Relaxed structures from a DFT study of interstitial Al in Al2O3 (R-3c)

They can include metastable forms, forms that only their symmetry keeps from distorting, and reference structures, such as a clean host or a free molecule. Many lattices were held, and may come from another functional. Learned potentials proposed many of the starting structures, and made any amorphous part.

A supercell with the defect (77 Al and 114 O atoms, charge -2, net moment 1 μB), relaxed in HSE06:
191
Lattice="4.7596 10.9917 -4.3321 7.1393 -9.6178 -4.3321 -11.8989 -1.374 -4.3321" pbc="T T T"
Al 0.044 -0.002 -11.141
Al 0.052 -2.795 -10.649
Al -2.366 1.444 -10.65
Al 2.384 1.38 -10.588
O -3.172 -2.988 -9.948
O -0.587 -1.253 -9.948
O -3.383 0.119 -9.948
O -3.108 -5.413 -9.755
O -0.917 -4.131 -9.794
O 1.663 -2.871 -9.76
O 1.481 0.016 -9.755
O -0.725 1.273 -9.793
O -3.106 2.877 -9.761
O -0.923 4.122 -9.754
Al -2.381 -1.374 -9.748
O 4.008 -1.263 -9.745
O 6.17 0.009 -9.704
O 4.013 1.264 -9.738
O 1.642 2.853 -9.75
O -3.118 5.376 -9.75
Al -4.753 -5.48 -8.905
Al 0 -5.481 -8.9
Al 2.362 -1.375 -8.905
Al 7.136 -1.386 -8.945
Al -4.751 2.734 -8.905
Al -0.013 2.742 -8.9
Al 4.751 2.747 -8.903
Al -2.411 6.854 -8.9
Al 9.518 0 -8.581
Al -4.755 -8.225 -8.429
Al -2.363 -4.129 -8.446
Al 2.377 -4.122 -8.424
Al -4.775 -0.012 -8.446
Al -0.003 0.019 -8.446
Al 4.74 -0.005 -8.429
Al -2.379 4.121 -8.424
Al 2.366 4.074 -8.423
Al -4.742 8.245 -8.442
O 7.838 -2.661 -7.656
O 8.054 2.786 -7.657
O -6.375 8.119 -7.656
O -3.826 -9.606 -7.593
O -1.673 -8.352 -7.582
O -6.41 -8.334 -7.592
O -4.036 -6.755 -7.574
O 0.73 -6.75 -7.581
O -6.218 -5.495 -7.589
O -1.452 -5.547 -7.602
O 3.302 -5.478 -7.579
O 0.763 -4.26 -7.568
O -4.044 -4.229 -7.6
O 5.482 -4.213 -7.59
O -6.452 -2.653 -7.568
O 3.108 -2.636 -7.589
O 0.924 -1.387 -7.6
O 5.662 -1.383 -7.592
O 10.43 -1.368 -7.62
O -6.459 -0.091 -7.602
O 3.107 -0.117 -7.574
O 7.878 -0.105 -7.62
O -4.021 1.494 -7.6
O 0.77 1.517 -7.602
O 5.472 1.491 -7.593
O 10.248 1.473 -7.619
O 3.309 2.728 -7.581
O -6.213 2.75 -7.574
O -1.453 2.792 -7.568
O -4.031 4.01 -7.589
O 0.72 4.009 -7.581
O 5.486 4.01 -7.582
O 3.093 5.496 -7.554
O -6.394 5.596 -7.592
O -1.668 5.599 -7.58
O -3.853 6.855 -7.59
O -1.708 8.103 -7.558
O -4.032 9.731 -7.582
Al -2.381 -1.373 -7.501
O 0.912 6.832 -7.528
O -1.527 -2.957 -7.434
O -4.18 -1.321 -7.433
O -1.434 0.157 -7.433
Al 9.494 -2.785 -6.809
Al 7.118 1.414 -6.809
Al -2.385 -6.87 -6.737
Al -7.133 -6.85 -6.74
Al 2.374 -6.85 -6.735
Al -4.808 -2.764 -6.667
Al 0.037 -2.781 -6.667
Al 4.738 -2.752 -6.74
Al -7.138 1.378 -6.737
Al -2.371 1.423 -6.667
Al 2.381 1.371 -6.737
Al -4.746 5.48 -6.74
Al -0.015 5.482 -6.735
Al 4.751 5.484 -6.739
Al -2.387 9.631 -6.739
Al -4.754 -5.492 -6.256
Al -0.005 -5.507 -6.258
Al 4.774 -5.485 -6.261
Al -7.147 -1.364 -6.258
Al 2.373 -1.371 -6.256
Al 7.071 -1.396 -6.318
Al -9.517 2.741 -6.256
Al -4.76 2.741 -6.256
Al 0.011 2.75 -6.258
Al 4.751 2.749 -6.256
Al -2.397 6.877 -6.261
Al 7.141 6.851 -6.261
Al 2.353 -9.606 -6.223
Al 2.382 6.842 -6.223
O 6.398 0.111 -5.461
O 4.028 -9.713 -5.448
O 1.632 -8.121 -5.401
O 6.441 -8.097 -5.372
O -0.925 -6.892 -5.423
O 3.846 -6.848 -5.432
O -3.107 -5.639 -5.411
O 1.66 -5.617 -5.412
O 6.421 -5.588 -5.413
O -5.556 -4.053 -5.411
O 4.042 -4.014 -5.418
O -8.076 -2.752 -5.412
O 1.527 -2.785 -5.411
O 6.2 -2.753 -5.428
O -10.231 -1.476 -5.401
O 4.03 -1.486 -5.422
O -7.888 0.125 -5.423
O 1.676 0.13 -5.411
O -10.432 1.387 -5.405
O -5.711 1.387 -5.411
O 3.846 1.371 -5.418
O -7.87 2.646 -5.418
O 1.671 2.646 -5.423
O 6.384 2.65 -5.423
O -3.113 2.716 -5.411
O -5.489 4.233 -5.422
O -0.726 4.248 -5.412
O 4.036 4.218 -5.405
O -3.306 5.508 -5.418
O 1.456 5.475 -5.401
O 6.228 5.477 -5.413
O 4.045 6.714 -5.372
O -0.753 6.756 -5.432
O 1.637 8.346 -5.448
O 6.424 8.336 -5.432
O 3.852 9.612 -5.448
O -0.668 -4.076 -5.326
O -3.428 -2.928 -5.316
O -5.578 -1.506 -5.325
O -0.511 -1.504 -5.316
O -3.203 0.311 -5.316
O -0.896 1.461 -5.326
Al -2.381 -1.374 -5.077
Al 4.75 -8.235 -4.613
Al 2.408 -4.14 -4.568
Al -9.517 0.007 -4.571
Al 4.771 -0.007 -4.568
Al 2.384 4.116 -4.571
Al -2.38 4.156 -4.569
Al 4.77 8.247 -4.613
Al -2.349 -4.204 -4.514
Al -4.847 0.014 -4.514
Al 0.055 0.069 -4.514
Al 2.369 -6.854 -4.11
Al 4.759 -2.746 -4.092
Al -7.175 1.409 -4.091
Al 2.427 1.387 -4.091
Al -0.009 5.48 -4.11
Al 4.772 5.482 -4.097
Al -4.809 -2.787 -4.028
Al 0.058 -2.77 -4.028
Al -2.39 1.437 -4.028
O 3.128 -5.389 -3.258
O 3.112 5.368 -3.261
O 0.974 -4.156 -3.227
O 3.122 -2.869 -3.247
O 0.766 -1.251 -3.196
O 3.306 -0.005 -3.249
O -6.307 0.069 -3.222
O -4.06 1.289 -3.196
O 0.833 1.306 -3.222
O -1.648 2.923 -3.227
O 3.121 2.876 -3.249
O 0.923 4.121 -3.249
O -1.502 -3.11 -3.134
O -4.323 -1.266 -3.134
O -1.316 0.255 -3.134
Al -2.38 -1.374 -2.667
Al 2.399 -1.38 -2.403
Al 0.014 2.747 -2.407
Al 0.022 0.017 -1.891
